Relaxed structures: R-3m Al4C3(0001) on Fm-3m Li2O(111)

1 cell of Al4C3(0001) on 1 of Li2O(111), with [2-1-10] along [10-1]; the film is strained by −3.1% and −3.1% in the plane and +0.7% along its normal. The learned potential PET-MAD placed the film on the substrate, for up to three pairs of terminations. DFT then relaxed up to 6 Å on each side of the interface, with the rest of the substrate held and the rest of the film rigid, and the same atoms of each slab alone.

The interface (12 Al, 9 C, 14 Li and 7 O atoms), relaxed in r2SCAN+rVV10:
42
Lattice="3.2277 0 0 -1.6139 2.7953 0 0 0 56" pbc="T T F"
Li 0.002 1.861 7.121
O -1.611 2.794 7.748
Li 1.618 0.932 8.407
Li 1.614 2.793 9.718
O 1.619 0.931 10.376
Li 0.001 1.862 11.022
Li 1.614 0.932 12.328
O 0 1.864 12.986
Li 0 0 13.645
Li 0 1.864 14.963
O 0 0 15.622
Li 1.614 0.932 16.281
Li 0 0 17.598
O 1.614 0.932 18.257
Li 0 1.864 18.916
Li 1.613 0.933 20.214
O -0.001 1.865 20.874
Li 3.226 0.002 21.518
Li -0.002 1.866 22.841
O 3.225 0.003 23.481
Li 1.61 0.935 24.066
Al 3.224 0.003 25.785
C 1.61 0.935 26.122
Al 1.61 0.935 28.043
C 3.224 0.004 29.044
Al -0.004 1.867 30.044
C -0.004 1.867 31.958
Al 3.224 0.004 32.31
Al -0.004 1.867 34.136
C 3.224 0.004 34.489
Al 3.224 0.004 36.4
C -0.003 1.868 37.401
Al 1.611 0.936 38.402
C 1.61 0.936 40.312
Al -0.004 1.867 40.665
Al 1.61 0.936 42.491
C -0.004 1.867 42.844
Al 0.001 1.865 44.752
C 1.614 0.933 45.737
Al 0.001 0.004 46.759
C 1.614 2.795 48.691
Al 1.613 0.932 48.978

The strained slab of R-3m Al4C3(0001) alone (12 Al and 9 C atoms), relaxed in r2SCAN+rVV10:
21
Lattice="3.2277 0 0 -1.6139 2.7953 0 0 0 38.4" pbc="T T F"
Al 3.219 0.008 7.636
C 1.604 0.94 7.904
Al 1.605 0.941 9.837
C 3.219 0.009 10.845
Al -0.008 1.873 11.847
C -0.009 1.874 13.759
Al 3.219 0.011 14.111
Al -0.008 1.874 15.937
C 3.219 0.011 16.29
Al 3.22 0.011 18.2
C -0.008 1.875 19.202
Al 1.606 0.943 20.203
C 1.605 0.942 22.113
Al -0.008 1.874 22.466
Al 1.605 0.943 24.292
C -0.008 1.874 24.645
Al -0.004 1.872 26.553
C 1.609 0.94 27.538
Al -0.004 0.01 28.56
C 3.223 0.006 30.492
Al 1.609 0.938 30.779
